Relaxed structures from a DFT study of In on Ru's site at the coherent twin boundary on (111) in Ru (Fm-3m)

They can include metastable forms and reference structures, such as a clean host or a free molecule. Learned potentials proposed many of the starting structures, and made any amorphous part.

A guest at one site (InRu191), relaxed in r2SCAN:
192
Lattice="8.0305 -4.6364 0 0 9.2729 0 0 0 34.8831" pbc="T T T"
Ru 4.014 -2.316 0.029
Ru 6.695 -2.318 0.029
Ru 0 0 0.031
Ru 2.677 0 0.028
Ru 5.354 0 0.031
Ru 1.338 2.318 0.028
Ru 4.016 2.318 0.028
Ru 6.689 2.318 0.029
Ru 0.002 4.634 0.029
Ru 2.677 4.637 0.031
Ru 5.352 4.634 0.029
Ru 1.34 6.957 0.029
Ru 5.354 -3.091 2.232
Ru 8.027 -3.09 2.212
Ru 4.017 -0.776 2.212
Ru 6.68 -0.766 2.209
Ru 2.677 1.545 2.219
Ru 5.357 1.546 2.212
Ru 1.336 3.867 2.212
Ru 4.018 3.867 2.212
Ru 6.704 3.871 2.209
Ru 0 6.182 2.232
Ru 2.677 6.168 2.209
Ru 1.337 8.497 2.212
Ru 5.358 -1.553 4.378
Ru 2.677 -1.542 4.403
Ru 1.346 0.777 4.388
Ru 4.008 0.777 4.388
Ru 6.7 0.773 4.378
Ru 0.003 3.089 4.403
Ru 2.677 3.082 4.388
Ru 5.351 3.089 4.403
Ru 8.027 3.084 4.378
Ru 1.334 5.416 4.378
Ru 4.019 5.416 4.378
Ru 6.684 5.409 4.378
Ru 2.677 -0.076 6.518
Ru 1.273 2.356 6.518
Ru 4.081 2.356 6.518
Ru 6.695 -2.309 6.613
Ru 0.008 0.005 6.626
Ru 5.346 0.005 6.626
Ru 8.024 -0.007 6.613
Ru 6.69 2.328 6.613
Ru 2.677 4.627 6.626
Ru 5.361 4.63 6.613
Ru 1.348 6.952 6.613
Ru 4.006 6.952 6.613
Ru 5.354 -3.091 8.762
Ru 7.987 -3.097 8.762
Ru 4.042 -0.808 8.762
Ru 6.693 -0.773 8.762
In 2.677 1.545 8.762
Ru 5.397 1.54 8.762
Ru 1.322 3.904 8.762
Ru 4.032 3.904 8.762
Ru 6.691 3.863 8.762
Ru 0 6.182 8.762
Ru 2.677 6.183 8.762
Ru 1.311 8.465 8.762
Ru 6.695 -2.309 10.91
Ru 0.008 0.005 10.897
Ru 5.346 0.005 10.897
Ru 8.024 -0.007 10.91
Ru 6.69 2.328 10.91
Ru 2.677 4.627 10.897
Ru 5.361 4.63 10.91
Ru 1.348 6.952 10.91
Ru 4.006 6.952 10.91
Ru 2.677 -0.076 11.005
Ru 1.273 2.356 11.005
Ru 4.081 2.356 11.005
Ru 5.358 -1.553 13.145
Ru 2.677 -1.542 13.12
Ru 1.346 0.777 13.135
Ru 4.008 0.777 13.135
Ru 6.7 0.773 13.145
Ru 0.003 3.089 13.12
Ru 2.677 3.082 13.135
Ru 5.351 3.089 13.12
Ru 8.027 3.084 13.145
Ru 1.334 5.416 13.145
Ru 4.019 5.416 13.145
Ru 6.684 5.409 13.145
Ru 5.354 -3.091 15.292
Ru 8.027 -3.09 15.312
Ru 4.017 -0.776 15.312
Ru 6.68 -0.766 15.314
Ru 2.677 1.545 15.304
Ru 5.357 1.546 15.312
Ru 1.336 3.867 15.312
Ru 4.018 3.867 15.312
Ru 6.704 3.871 15.314
Ru 0 6.182 15.292
Ru 2.677 6.168 15.314
Ru 1.337 8.497 15.312
Ru 4.014 -2.316 17.494
Ru 6.695 -2.318 17.494
Ru 0 0 17.492
Ru 2.677 0 17.495
Ru 5.354 0 17.492
Ru 1.338 2.318 17.495
Ru 4.016 2.318 17.495
Ru 6.689 2.318 17.494
Ru 0.002 4.634 17.494
Ru 2.677 4.637 17.492
Ru 5.352 4.634 17.494
Ru 1.34 6.957 17.494
Ru 6.692 -3.863 19.684
Ru 2.677 -1.546 19.679
Ru 5.353 -1.546 19.684
Ru 1.339 0.773 19.68
Ru 4.015 0.773 19.68
Ru 6.692 0.773 19.684
Ru -0.001 3.091 19.679
Ru 2.677 3.091 19.68
Ru 5.354 3.091 19.679
Ru 1.338 5.409 19.684
Ru 4.016 5.409 19.684
Ru 0 7.727 19.684
Ru 5.354 -3.091 21.845
Ru 1.339 -0.773 21.846
Ru 4.015 -0.773 21.846
Ru 6.692 -0.773 21.845
Ru 0 1.546 21.846
Ru 5.353 1.546 21.846
Ru 1.338 3.863 21.846
Ru 4.015 3.863 21.846
Ru 6.692 3.864 21.845
Ru 0 6.182 21.845
Ru 2.677 6.182 21.845
Ru 2.677 1.545 21.853
Ru 4.016 -2.319 24.068
Ru 6.691 -2.319 24.068
Ru 0 0 24.068
Ru 2.677 0.001 24.067
Ru 5.354 0 24.068
Ru 1.339 2.318 24.067
Ru 4.014 2.318 24.067
Ru 6.693 2.318 24.068
Ru 0 4.637 24.068
Ru 2.677 4.637 24.068
Ru 5.354 4.637 24.068
Ru 1.338 6.954 24.068
Ru 6.693 -3.864 26.203
Ru 2.677 -1.546 26.203
Ru 5.354 -1.545 26.203
Ru 1.338 0.773 26.203
Ru 4.015 0.773 26.203
Ru 6.692 0.773 26.203
Ru 0 3.091 26.203
Ru 2.677 3.091 26.203
Ru 5.354 3.091 26.203
Ru 1.339 5.409 26.203
Ru 4.015 5.409 26.203
Ru 0 7.728 26.203
Ru 4.016 -2.319 28.338
Ru 6.691 -2.319 28.338
Ru 0 0 28.338
Ru 2.677 0.001 28.339
Ru 5.354 0 28.338
Ru 1.339 2.318 28.339
Ru 4.014 2.318 28.339
Ru 6.693 2.318 28.338
Ru 0 4.637 28.338
Ru 2.677 4.637 28.338
Ru 5.354 4.637 28.338
Ru 1.338 6.954 28.338
Ru 5.354 -3.091 30.562
Ru 1.339 -0.773 30.561
Ru 4.015 -0.773 30.561
Ru 6.692 -0.773 30.561
Ru 0 1.546 30.561
Ru 2.677 1.545 30.554
Ru 5.353 1.546 30.561
Ru 1.338 3.863 30.561
Ru 4.015 3.863 30.561
Ru 6.692 3.864 30.561
Ru 0 6.182 30.562
Ru 2.677 6.182 30.561
Ru 6.692 -3.863 32.722
Ru 2.677 -1.546 32.727
Ru 5.353 -1.546 32.722
Ru 1.339 0.773 32.726
Ru 4.015 0.773 32.726
Ru 6.692 0.773 32.722
Ru -0.001 3.091 32.727
Ru 2.677 3.091 32.726
Ru 5.354 3.091 32.727
Ru 1.338 5.409 32.722
Ru 4.016 5.409 32.722
Ru 0 7.727 32.722

A guest at one site (InRu191), relaxed in r2SCAN:
192
Lattice="8.0305 -4.6364 0 0 9.2729 0 0 0 34.8831" pbc="T T T"
Ru 4.007 -2.314 0.022
Ru 6.691 -2.314 0.022
Ru 0 0 0.028
Ru 2.681 -0.001 0.022
Ru 5.354 0 0.044
Ru 1.34 2.322 0.022
Ru 4.023 2.323 0.022
Ru 6.69 2.315 0.022
Ru 0 4.627 0.022
Ru 2.677 4.636 0.044
Ru 5.35 4.636 0.022
Ru 1.341 6.952 0.022
Ru 5.347 -3.087 2.228
Ru 1.336 -0.771 2.214
Ru 4.02 -0.768 2.214
Ru 6.686 -0.771 2.214
Ru 0 1.543 2.214
Ru 2.683 1.549 2.228
Ru 5.355 1.54 2.214
Ru 1.344 3.865 2.214
Ru 4.011 3.868 2.214
Ru 6.694 3.865 2.214
Ru 0 6.175 2.228
Ru 2.675 6.176 2.214
Ru 6.641 -3.834 4.31
Ru 1.389 0.802 4.31
Ru 0 7.669 4.31
Ru 5.353 -1.558 4.391
Ru 2.658 -1.534 4.413
Ru 4.005 0.78 4.391
Ru 6.703 0.778 4.391
Ru 0 3.069 4.413
Ru 2.678 3.078 4.391
Ru 5.373 3.102 4.413
Ru 1.327 5.415 4.391
Ru 4.026 5.416 4.391
In 0 0 6.543
Ru 4.014 -2.318 6.635
Ru 6.654 -2.236 6.617
Ru 2.767 -0.008 6.617
Ru 5.354 0 6.636
Ru 6.64 2.244 6.617
Ru 4.016 2.319 6.635
Ru 1.377 2.401 6.617
Ru 0 4.635 6.635
Ru 2.677 4.636 6.636
Ru 5.263 4.628 6.617
Ru 1.391 6.88 6.617
Ru 5.363 -3.096 8.762
Ru 1.348 -0.778 8.824
Ru 4.016 -0.774 8.777
Ru 6.693 -0.771 8.777
Ru 2.667 1.54 8.762
Ru 5.352 1.545 8.777
Ru 0 1.557 8.824
Ru 1.338 3.865 8.777
Ru 4.015 3.862 8.777
Ru 6.682 3.858 8.824
Ru 0 6.193 8.762
Ru 2.678 6.182 8.777
Ru 4.018 -2.32 10.902
Ru 6.703 -2.303 10.926
Ru 0 0 10.917
Ru 2.685 -0.017 10.926
Ru 5.354 0 10.911
Ru 1.328 2.334 10.926
Ru 4.013 2.317 10.902
Ru 6.673 2.32 10.926
Ru 0 4.64 10.902
Ru 2.677 4.636 10.911
Ru 5.346 4.62 10.926
Ru 1.357 6.956 10.926
Ru 6.685 -3.86 13.144
Ru 2.673 -1.543 13.132
Ru 5.353 -1.549 13.139
Ru 1.345 0.777 13.144
Ru 4.013 0.775 13.139
Ru 6.696 0.774 13.139
Ru 0 3.086 13.132
Ru 2.678 3.087 13.139
Ru 5.358 3.093 13.132
Ru 1.335 5.41 13.139
Ru 4.018 5.412 13.139
Ru 0 7.72 13.144
Ru 5.352 -3.09 15.303
Ru 1.338 -0.772 15.302
Ru 4.015 -0.771 15.306
Ru 6.691 -0.774 15.306
Ru 0 1.545 15.302
Ru 2.678 1.546 15.303
Ru 5.355 1.545 15.306
Ru 1.339 3.862 15.306
Ru 4.016 3.865 15.306
Ru 6.693 3.864 15.302
Ru 0 6.18 15.303
Ru 2.675 6.182 15.306
Ru 4.016 -2.318 17.491
Ru 6.691 -2.318 17.49
Ru 0 0 17.49
Ru 2.678 0 17.49
Ru 5.354 0 17.49
Ru 1.339 2.319 17.49
Ru 4.015 2.318 17.491
Ru 6.692 2.317 17.49
Ru 0 4.637 17.491
Ru 2.677 4.636 17.49
Ru 5.353 4.637 17.49
Ru 1.339 6.954 17.49
Ru 6.693 -3.864 19.68
Ru 2.676 -1.545 19.68
Ru 5.354 -1.546 19.68
Ru 1.338 0.772 19.68
Ru 4.015 0.773 19.68
Ru 6.692 0.773 19.68
Ru 0 3.09 19.68
Ru 2.676 3.091 19.68
Ru 5.355 3.091 19.68
Ru 1.338 5.41 19.68
Ru 4.016 5.409 19.68
Ru 0 7.728 19.68
Ru 5.354 -3.091 21.843
Ru 1.34 -0.773 21.843
Ru 4.015 -0.773 21.843
Ru 6.692 -0.773 21.843
Ru 0 1.547 21.843
Ru 2.676 1.545 21.843
Ru 5.354 1.545 21.843
Ru 1.338 3.864 21.843
Ru 4.015 3.864 21.843
Ru 6.691 3.863 21.843
Ru 0 6.182 21.843
Ru 2.677 6.182 21.843
Ru 4.016 -2.319 24.066
Ru 6.692 -2.319 24.066
Ru 0 0 24.065
Ru 2.676 0.001 24.066
Ru 5.354 0 24.065
Ru 1.339 2.318 24.066
Ru 4.015 2.318 24.066
Ru 6.693 2.318 24.066
Ru 0 4.637 24.066
Ru 2.677 4.636 24.065
Ru 5.354 4.637 24.066
Ru 1.338 6.955 24.066
Ru 6.692 -3.864 26.201
Ru 2.677 -1.545 26.201
Ru 5.354 -1.545 26.201
Ru 1.338 0.773 26.201
Ru 4.016 0.773 26.201
Ru 6.692 0.772 26.201
Ru 0 3.091 26.201
Ru 2.677 3.091 26.201
Ru 5.354 3.091 26.201
Ru 1.339 5.409 26.201
Ru 4.015 5.409 26.201
Ru 0 7.727 26.201
Ru 4.016 -2.319 28.336
Ru 6.692 -2.319 28.335
Ru 0 0 28.332
Ru 2.677 0 28.335
Ru 5.354 0 28.336
Ru 1.339 2.318 28.335
Ru 4.015 2.318 28.336
Ru 6.693 2.318 28.335
Ru 0 4.637 28.336
Ru 2.677 4.636 28.336
Ru 5.354 4.637 28.335
Ru 1.338 6.955 28.335
Ru 5.352 -3.09 30.561
Ru 1.338 -0.773 30.558
Ru 4.016 -0.772 30.558
Ru 6.691 -0.773 30.558
Ru 0 1.545 30.558
Ru 2.678 1.546 30.561
Ru 5.354 1.545 30.558
Ru 1.339 3.864 30.558
Ru 4.015 3.865 30.558
Ru 6.692 3.864 30.558
Ru 0 6.18 30.561
Ru 2.676 6.181 30.558
Ru 6.692 -3.863 32.721
Ru 2.675 -1.544 32.723
Ru 5.354 -1.547 32.721
Ru 1.339 0.773 32.721
Ru 4.013 0.773 32.721
Ru 6.694 0.774 32.721
Ru 0 3.089 32.723
Ru 2.676 3.089 32.721
Ru 5.356 3.092 32.723
Ru 1.337 5.411 32.721
Ru 4.017 5.41 32.721
Ru 0 7.727 32.721

A guest at one site (InRu191), relaxed in r2SCAN:
192
Lattice="8.0305 -4.6364 0 0 9.2729 0 0 0 34.8831" pbc="T T T"
Ru 6.691 -2.318 0.042
Ru 0.005 0.003 0.027
Ru 2.672 0.003 0.027
Ru 5.362 0.003 0.022
Ru 8.024 0.006 0.022
Ru 1.338 2.313 0.027
Ru 4.016 2.319 0.042
Ru 6.69 2.309 0.022
Ru 2.684 4.643 0.022
Ru 5.345 4.639 0.022
Ru 4.017 6.946 0.022
Ru 1.338 6.953 0.042
Ru 7.981 -3.062 2.142
Ru 2.727 1.574 2.142
Ru 1.338 8.443 2.142
Ru 5.363 -3.081 2.221
Ru 6.688 -0.786 2.221
Ru 5.345 1.556 2.221
Ru 4.02 3.851 2.221
Ru 0.013 6.184 2.221
Ru 2.664 6.184 2.221
Ru 3.993 -0.76 2.25
Ru 1.338 3.838 2.25
Ru 6.715 3.877 2.25
Ru 5.353 -1.545 4.397
Ru 7.984 -1.469 4.403
In 1.338 0.773 4.416
Ru 4.104 0.775 4.403
Ru 6.692 0.773 4.388
Ru 7.988 3.013 4.403
Ru 5.354 3.091 4.397
Ru 2.723 3.167 4.403
Ru 1.338 5.409 4.397
Ru 4.015 5.409 4.388
Ru 6.603 5.411 4.403
Ru 2.72 7.649 4.403
Ru 4.015 -2.296 6.635
Ru 6.711 -2.329 6.62
Ru 5.334 -0.011 6.635
Ru 3.996 2.307 6.62
Ru 6.692 2.341 6.635
Ru 0.019 4.625 6.635
Ru 2.658 4.625 6.635
Ru 5.373 4.625 6.635
Ru 1.338 6.976 6.62
Ru 2.73 -0.03 6.701
Ru 1.338 2.379 6.701
Ru 7.978 4.606 6.701
Ru 5.354 -3.091 8.775
Ru 8.026 -3.088 8.779
Ru 4.023 -0.777 8.773
Ru 6.692 -0.773 8.775
Ru 2.681 1.548 8.779
Ru 5.353 1.546 8.775
Ru 1.338 3.872 8.773
Ru 4.015 3.863 8.775
Ru 6.685 3.859 8.773
Ru 0 6.182 8.775
Ru 2.677 6.182 8.775
Ru 1.338 8.495 8.779
Ru 6.693 -2.319 10.903
Ru 0.004 0.002 10.922
Ru 2.673 0.002 10.922
Ru 5.356 0.007 10.913
Ru 8.024 -0.001 10.913
Ru 1.338 2.313 10.922
Ru 4.014 2.318 10.903
Ru 6.697 2.313 10.913
Ru 2.684 4.635 10.913
Ru 5.351 4.643 10.913
Ru 4.011 6.949 10.913
Ru 1.338 6.956 10.903
Ru 2.68 -1.545 13.135
Ru 5.351 -1.544 13.137
Ru 1.338 0.773 13.132
Ru 4.016 0.77 13.135
Ru 6.692 0.773 13.134
Ru 0.002 3.093 13.135
Ru 2.675 3.093 13.135
Ru 5.356 3.092 13.137
Ru 8.028 3.091 13.135
Ru 1.338 5.406 13.137
Ru 4.015 5.409 13.134
Ru 6.691 5.407 13.135
Ru 5.354 -3.091 15.299
Ru 8.029 -3.09 15.3
Ru 4.015 -0.773 15.295
Ru 6.692 -0.774 15.299
Ru 2.678 1.546 15.3
Ru 5.353 1.546 15.299
Ru 1.338 3.863 15.295
Ru 4.015 3.863 15.299
Ru 6.692 3.864 15.295
Ru 0.001 6.182 15.299
Ru 2.676 6.182 15.299
Ru 1.338 8.498 15.3
Ru 4.015 -2.319 17.487
Ru 6.692 -2.318 17.487
Ru 0.001 0 17.487
Ru 2.676 0 17.487
Ru 5.354 0.001 17.487
Ru 1.338 2.317 17.487
Ru 4.015 2.318 17.487
Ru 6.692 2.318 17.487
Ru -0.001 4.636 17.487
Ru 2.677 4.636 17.487
Ru 5.354 4.637 17.487
Ru 1.338 6.955 17.487
Ru 6.692 -3.864 19.675
Ru 2.677 -1.546 19.675
Ru 5.354 -1.545 19.676
Ru 1.338 0.773 19.676
Ru 4.016 0.772 19.675
Ru 6.692 0.773 19.675
Ru 0 3.092 19.675
Ru 2.677 3.092 19.675
Ru 5.354 3.091 19.676
Ru 1.338 5.409 19.676
Ru 4.015 5.409 19.675
Ru -0.001 7.727 19.675
Ru 5.354 -3.091 21.84
Ru 1.338 -0.772 21.839
Ru 4.016 -0.773 21.839
Ru 6.692 -0.773 21.84
Ru 0 1.545 21.839
Ru 2.677 1.545 21.839
Ru 5.353 1.546 21.84
Ru 1.338 3.864 21.839
Ru 4.015 3.863 21.84
Ru 6.692 3.864 21.839
Ru 0 6.182 21.84
Ru 2.676 6.182 21.84
Ru 4.015 -2.318 24.063
Ru 6.692 -2.318 24.062
Ru 0 0 24.062
Ru 2.677 0 24.062
Ru 5.353 0 24.063
Ru 1.338 2.319 24.062
Ru 4.016 2.319 24.062
Ru 6.692 2.318 24.063
Ru 0 4.636 24.063
Ru 2.677 4.636 24.063
Ru 5.354 4.637 24.063
Ru 1.338 6.954 24.062
Ru 6.692 -3.863 26.198
Ru 2.677 -1.546 26.198
Ru 5.354 -1.546 26.198
Ru 1.338 0.773 26.195
Ru 4.015 0.773 26.198
Ru 6.692 0.773 26.197
Ru 0 3.091 26.198
Ru 2.677 3.091 26.198
Ru 5.353 3.091 26.198
Ru 1.338 5.41 26.198
Ru 4.015 5.409 26.197
Ru 0 7.727 26.198
Ru 4.015 -2.319 28.332
Ru 6.69 -2.317 28.336
Ru -0.001 0 28.333
Ru 2.678 0 28.333
Ru 5.354 0.001 28.332
Ru 1.338 2.319 28.333
Ru 4.017 2.319 28.336
Ru 6.692 2.318 28.332
Ru -0.001 4.636 28.332
Ru 2.677 4.636 28.332
Ru 5.353 4.637 28.332
Ru 1.338 6.953 28.336
Ru 5.355 -3.091 30.555
Ru 1.338 -0.773 30.554
Ru 4.014 -0.772 30.558
Ru 6.693 -0.774 30.555
Ru 0 1.545 30.554
Ru 2.677 1.545 30.554
Ru 5.352 1.546 30.555
Ru 1.338 3.862 30.558
Ru 4.015 3.862 30.555
Ru 6.694 3.865 30.558
Ru 0.001 6.183 30.555
Ru 2.676 6.183 30.555
Ru 2.679 -1.548 32.715
Ru 5.345 -1.54 32.714
Ru 1.338 0.773 32.72
Ru 4.018 0.772 32.715
Ru 6.692 0.773 32.738
Ru -0.001 3.094 32.715
Ru 2.678 3.094 32.715
Ru 5.363 3.096 32.714
Ru 8.028 3.089 32.715
Ru 1.338 5.399 32.714
Ru 4.015 5.409 32.738
Ru 6.689 5.408 32.715

A guest at one site (InRu191), relaxed in r2SCAN:
192
Lattice="8.0305 -4.6364 0 0 9.2729 0 0 0 34.8831" pbc="T T T"
Ru 6.703 -2.311 0.031
Ru 8.029 -0.013 0.031
Ru 6.681 2.326 0.031
Ru 5.355 4.623 0.031
Ru 1.35 6.96 0.031
Ru 4.003 6.96 0.031
Ru 0.019 0.011 0.051
Ru 5.335 0.011 0.051
Ru 2.677 4.614 0.051
Ru 5.354 -3.091 2.231
Ru 7.943 -3.091 2.23
Ru 4.059 -0.849 2.23
Ru 6.692 -0.773 2.234
In 2.677 1.545 2.227
Ru 5.441 1.545 2.23
Ru 1.295 3.94 2.23
Ru 4.059 3.94 2.23
Ru 6.693 3.864 2.234
Ru 0 6.182 2.231
Ru 2.677 6.181 2.234
Ru 1.294 8.424 2.23
Ru 2.677 -1.523 4.38
Ru 5.357 -1.532 4.408
Ru 6.682 0.763 4.408
Ru 0.02 3.08 4.38
Ru 5.334 3.08 4.38
Ru 8.027 3.105 4.408
Ru 1.352 5.405 4.408
Ru 4.001 5.405 4.408
Ru 6.702 5.399 4.408
Ru 1.287 0.743 4.494
Ru 4.066 0.743 4.494
Ru 2.677 3.15 4.494
Ru 4.026 -2.325 6.643
Ru 6.681 -2.324 6.643
Ru 0.001 0.001 6.618
Ru 2.677 0.009 6.637
Ru 5.353 0.001 6.618
Ru 1.346 2.314 6.637
Ru 4.007 2.314 6.637
Ru 6.703 2.313 6.643
Ru 0 4.649 6.643
Ru 2.677 4.635 6.618
Ru 5.354 4.649 6.643
Ru 1.328 6.948 6.643
Ru 5.354 -3.091 8.764
Ru 8.028 -3.093 8.778
Ru 4.018 -0.774 8.778
Ru 6.697 -0.775 8.778
Ru 2.677 1.545 8.776
Ru 5.356 1.544 8.778
Ru 1.339 3.866 8.778
Ru 4.015 3.866 8.778
Ru 6.688 3.861 8.778
Ru 0 6.182 8.764
Ru 2.677 6.187 8.778
Ru 1.336 8.499 8.778
Ru 4.013 -2.315 10.915
Ru 6.696 -2.318 10.915
Ru 2.677 -0.004 10.91
Ru 5.356 -0.002 10.904
Ru 1.335 2.32 10.91
Ru 4.019 2.32 10.91
Ru 6.688 2.318 10.915
Ru 0.002 4.633 10.915
Ru 2.677 4.64 10.904
Ru 5.352 4.633 10.915
Ru 8.028 4.635 10.904
Ru 1.341 6.958 10.915
Ru 6.69 -3.862 13.134
Ru 2.677 -1.545 13.129
Ru 5.353 -1.548 13.134
Ru 1.34 0.774 13.134
Ru 4.014 0.774 13.134
Ru 6.694 0.774 13.134
Ru 0 3.091 13.129
Ru 2.677 3.089 13.134
Ru 5.353 3.091 13.129
Ru 1.336 5.41 13.134
Ru 4.017 5.41 13.134
Ru 0 7.725 13.134
Ru 5.354 -3.091 15.295
Ru 1.338 -0.772 15.298
Ru 4.016 -0.772 15.298
Ru 6.692 -0.773 15.298
Ru 0 1.544 15.298
Ru 2.677 1.545 15.294
Ru 5.354 1.544 15.298
Ru 1.339 3.864 15.298
Ru 4.014 3.864 15.298
Ru 6.692 3.864 15.298
Ru 0 6.182 15.295
Ru 2.677 6.182 15.298
Ru 4.015 -2.318 17.485
Ru 6.692 -2.318 17.485
Ru 0 0 17.484
Ru 2.677 0 17.485
Ru 5.354 0 17.484
Ru 1.338 2.318 17.485
Ru 4.015 2.318 17.485
Ru 6.692 2.318 17.485
Ru 0 4.636 17.485
Ru 2.677 4.637 17.484
Ru 5.354 4.636 17.485
Ru 1.339 6.955 17.485
Ru 6.692 -3.864 19.673
Ru 2.677 -1.546 19.674
Ru 5.354 -1.545 19.673
Ru 1.338 0.773 19.673
Ru 4.016 0.773 19.673
Ru 6.692 0.772 19.673
Ru 0 3.091 19.674
Ru 2.677 3.091 19.673
Ru 5.354 3.091 19.674
Ru 1.339 5.409 19.673
Ru 4.015 5.409 19.673
Ru 0 7.728 19.673
Ru 5.354 -3.091 21.837
Ru 1.339 -0.773 21.837
Ru 4.015 -0.773 21.837
Ru 6.692 -0.773 21.837
Ru 0 1.546 21.837
Ru 2.677 1.545 21.838
Ru 5.354 1.546 21.837
Ru 1.338 3.863 21.837
Ru 4.015 3.863 21.837
Ru 6.692 3.864 21.837
Ru 0 6.182 21.837
Ru 2.677 6.182 21.837
Ru 4.016 -2.319 24.059
Ru 6.691 -2.318 24.059
Ru 0.001 0 24.061
Ru 2.677 0.001 24.059
Ru 5.353 0 24.061
Ru 1.339 2.318 24.059
Ru 4.015 2.318 24.059
Ru 6.693 2.318 24.059
Ru 0 4.637 24.059
Ru 2.677 4.636 24.061
Ru 5.354 4.637 24.059
Ru 1.338 6.954 24.059
Ru 6.692 -3.863 26.195
Ru 2.677 -1.546 26.197
Ru 5.353 -1.545 26.195
Ru 1.339 0.773 26.196
Ru 4.015 0.773 26.196
Ru 6.692 0.773 26.195
Ru -0.001 3.091 26.197
Ru 2.677 3.091 26.196
Ru 5.354 3.091 26.197
Ru 1.338 5.409 26.195
Ru 4.015 5.409 26.195
Ru 0 7.728 26.195
Ru 4.013 -2.316 28.33
Ru 6.696 -2.317 28.33
Ru 0.001 0.001 28.334
Ru 2.677 -0.003 28.33
Ru 5.353 0.001 28.334
Ru 1.336 2.32 28.33
Ru 4.018 2.32 28.33
Ru 6.689 2.319 28.33
Ru 0.001 4.633 28.33
Ru 2.677 4.635 28.334
Ru 5.353 4.633 28.33
Ru 1.341 6.957 28.33
Ru 8.028 -3.092 30.548
Ru 4.017 -0.775 30.548
Ru 6.683 -0.768 30.548
Ru 5.357 1.545 30.548
Ru 1.338 3.867 30.548
Ru 4.016 3.867 30.548
Ru 6.701 3.869 30.548
Ru 2.677 6.172 30.548
Ru 1.336 8.498 30.548
Ru 5.354 -3.091 30.569
Ru 2.677 1.545 30.553
Ru 0 6.182 30.569
Ru 6.685 -3.86 32.716
Ru 5.354 -1.553 32.716
Ru 2.677 -1.546 32.735
Ru 1.343 0.776 32.718
Ru 4.01 0.776 32.718
Ru 6.699 0.776 32.716
Ru 0 3.091 32.735
Ru 2.677 3.085 32.718
Ru 5.354 3.091 32.735
Ru 1.332 5.413 32.716
Ru 4.022 5.413 32.716
Ru 0 7.72 32.716
Ru 2.677 -0.058 34.838
Ru 1.288 2.347 34.838
Ru 4.065 2.347 34.838
